Relaxed point defects in Al2BiSb (I-42d)

Each is one defect in a periodic cell, named by the atoms that it adds and removes. Nearby atoms may have rearranged, and its site needn't be the most stable one. Unless it was free, the lattice is the bulk crystal's, which may come from another functional.

One Al vacancy (Al31Bi16Sb16), relaxed in r2SCAN+rVV10:
63
Lattice="-12.4935 0 0 0 -12.4935 0 18.7403 18.7403 12.4893" pbc="T T T"
Bi -6.277 -12.483 0.003
Sb -3.103 -9.376 0.008
Bi -6.266 -6.268 0.005
Bi -0.006 -6.272 0.008
Sb -9.387 -3.102 0.004
Sb -9.528 -9.515 0.126
Bi 0.223 0.218 0.227
Al -7.943 -7.876 1.528
Al -1.556 -1.488 1.502
Al -1.556 -7.882 1.62
Al -4.626 -4.685 1.561
Al 1.608 -4.685 1.561
Al -7.943 -1.494 1.595
Al -4.632 1.562 1.561
Bi 0.223 2.905 2.895
Sb 2.965 0.145 2.996
Sb -3.111 -6.263 3.124
Sb 3.107 -6.269 3.118
Bi -6.266 -3.102 3.117
Bi -0.006 -3.098 3.115
Sb -3.103 0.006 3.114
Bi -6.277 3.113 3.119
Al 1.595 -1.45 4.634
Al 4.62 1.454 4.635
Al -1.489 1.565 4.599
Al 1.492 4.669 4.607
Al 4.673 -4.751 4.671
Al -1.556 -4.737 4.68
Al -4.68 -1.493 4.678
Al -4.699 4.732 4.674
Bi 3.115 -3.115 6.232
Sb -0.009 0.009 6.222
Sb 6.234 0.007 6.239
Bi -3.104 3.119 6.22
Bi 3.113 3.129 6.218
Sb 0.004 6.225 6.23
Sb 6.242 6.247 6.244
Bi 9.365 9.369 6.249
Al 1.5 1.566 7.789
Al 7.753 1.571 7.805
Al 4.728 4.679 7.805
Al 10.975 4.691 7.806
Al 1.506 7.799 7.807
Al 7.746 7.804 7.823
Al 4.746 10.921 7.807
Al 10.992 10.943 7.804
Sb 6.25 3.145 9.382
Sb 12.488 3.123 9.367
Bi 9.36 6.241 9.393
Bi 3.143 6.251 9.392
Sb 6.238 9.362 9.389
Sb 12.481 9.363 9.372
Bi 3.118 12.495 9.363
Bi 9.362 12.485 9.38
Al 14.041 4.638 10.938
Al 14.061 10.864 10.933
Al 4.691 14.107 10.931
Al 10.919 14.121 10.941
Al 7.738 4.701 11.005
Al 4.757 7.805 11.012
Al 10.867 7.916 10.976
Al 7.842 10.82 10.978
Sb 15.63 15.633 12.487

Be in place of one Al atom (Al63BeBi32Sb32, charge -1), relaxed in r2SCAN+rVV10:
128
Lattice="0 -12.4935 -12.4893 -12.4935 0 -12.4893 12.4935 0 -12.4893" pbc="T T T"
Al -1.511 -10.958 -32.841
Bi -3.11 -9.383 -31.241
Al -4.747 -10.922 -29.663
Al 1.499 -10.925 -29.688
Al -1.506 -7.813 -29.671
Bi 3.117 -12.489 -28.114
Sb -6.261 -9.378 -28.083
Sb 0.001 -9.373 -28.104
Sb 6.241 -9.37 -28.1
Al -1.571 -10.869 -26.546
Al 4.68 -10.876 -26.543
Al -7.854 -10.846 -26.501
Al -4.689 -7.868 -26.54
Al 1.564 -7.868 -26.546
Al -1.568 -4.618 -26.54
Sb -3.129 -9.372 -24.972
Sb 3.123 -9.37 -24.974
Bi -6.26 -6.257 -24.971
Bi 0.003 -6.243 -24.98
Sb -3.11 -3.109 -24.965
Bi -12.379 -12.387 -24.853
Sb -9.457 -9.462 -24.875
Be -10.819 -10.932 -23.429
Al -4.643 -10.937 -23.419
Al 1.62 -10.938 -23.418
Al 7.886 -10.939 -23.419
Al -7.911 -7.838 -23.438
Al -1.625 -7.802 -23.421
Al 4.628 -7.805 -23.416
Al -4.624 -4.686 -23.422
Al 1.623 -4.676 -23.415
Al -1.579 -1.514 -23.445
Bi -12.364 -9.494 -21.98
Sb -3.13 -12.492 -21.852
Sb -9.478 -12.382 -21.95
Bi -6.261 -9.369 -21.855
Bi -0.004 -9.371 -21.855
Bi 6.253 -9.375 -21.859
Sb -3.127 -6.248 -21.851
Sb 3.124 -6.245 -21.851
Bi -6.249 -3.126 -21.853
Bi -0.007 -3.117 -21.853
Sb -9.376 -6.255 -21.849
Sb -3.114 -0.006 -21.847
Al -7.848 -11.02 -20.337
Al -1.563 -10.995 -20.29
Al 4.689 -10.991 -20.293
Al -10.979 -7.79 -20.348
Al -4.699 -7.753 -20.3
Al 1.56 -7.749 -20.292
Al 7.81 -7.747 -20.292
Al -7.812 -4.755 -20.299
Al -1.557 -4.746 -20.297
Al 4.69 -4.738 -20.294
Al -4.686 -1.498 -20.297
Al 1.58 -1.459 -20.342
Bi -9.375 -9.364 -18.759
Bi 3.111 -3.109 -18.75
Sb -0.005 0.001 -18.751
Sb -6.261 -12.484 -18.742
Bi -3.128 -9.368 -18.733
Bi 3.119 -9.375 -18.726
Sb -12.488 -6.258 -18.74
Sb -0.003 -6.25 -18.725
Sb -6.247 -6.246 -18.727
Sb 6.245 -6.247 -18.727
Bi -9.37 -3.127 -18.734
Bi -3.125 -3.125 -18.737
Sb -6.249 -0.002 -18.726
Al -4.747 -10.934 -17.171
Al 1.5 -10.934 -17.152
Al -7.757 -7.821 -17.187
Al -1.499 -7.821 -17.162
Al 4.744 -7.81 -17.165
Al -11.002 -4.679 -17.171
Al -4.746 -4.681 -17.174
Al 1.505 -4.681 -17.172
Al 7.748 -4.68 -17.173
Al -7.755 -1.562 -17.165
Al -1.495 -1.561 -17.187
Al 4.745 -1.567 -17.181
Bi -3.11 -12.481 -15.595
Sb -0.006 -9.375 -15.589
Bi 3.111 -6.261 -15.595
Bi -9.37 -6.248 -15.62
Bi -3.127 -6.248 -15.613
Bi 9.37 -6.248 -15.611
Sb -12.486 -3.11 -15.589
Sb -6.246 -3.125 -15.608
Sb -0.002 -3.122 -15.609
Sb 6.246 -3.122 -15.607
Bi -9.371 -0.008 -15.594
Bi -3.124 -0.004 -15.62
Al -4.679 -7.877 -14.05
Al -7.819 -4.621 -14.052
Al 4.681 -4.629 -14.053
Al 1.568 -1.623 -14.055
Al 7.82 -1.623 -14.052
Al -1.519 -10.908 -13.993
Al 1.587 -7.915 -14.006
Al -1.563 -4.63 -14.05
Al -10.965 -1.579 -13.997
Al -4.686 -1.619 -14.049
Sb -3.112 -9.366 -12.485
Bi -0.011 -6.262 -12.493
Bi -6.247 -6.247 -12.496
Sb -9.368 -3.114 -12.486
Sb -3.125 -3.125 -12.485
Sb 3.12 -3.127 -12.483
Bi -6.262 -0.006 -12.495
Bi -0.004 -0.001 -12.495
Bi 6.251 0.001 -12.49
Al -1.577 -7.856 -10.888
Al -4.626 -4.691 -10.924
Al 1.616 -4.705 -10.934
Al -1.626 -1.559 -10.926
Al 4.626 -1.56 -10.93
Al -7.919 -1.513 -10.901
Sb -3.112 -6.261 -9.371
Bi -6.264 -3.108 -9.383
Bi -0.002 -3.13 -9.37
Sb 3.122 -0.003 -9.36
Al -1.563 -4.752 -7.803
Al -4.698 -1.503 -7.806
Al 1.553 -1.506 -7.803
Bi -3.122 -3.118 -6.244
Sb -0.001 0 -6.233
Al -1.503 -1.564 -4.671
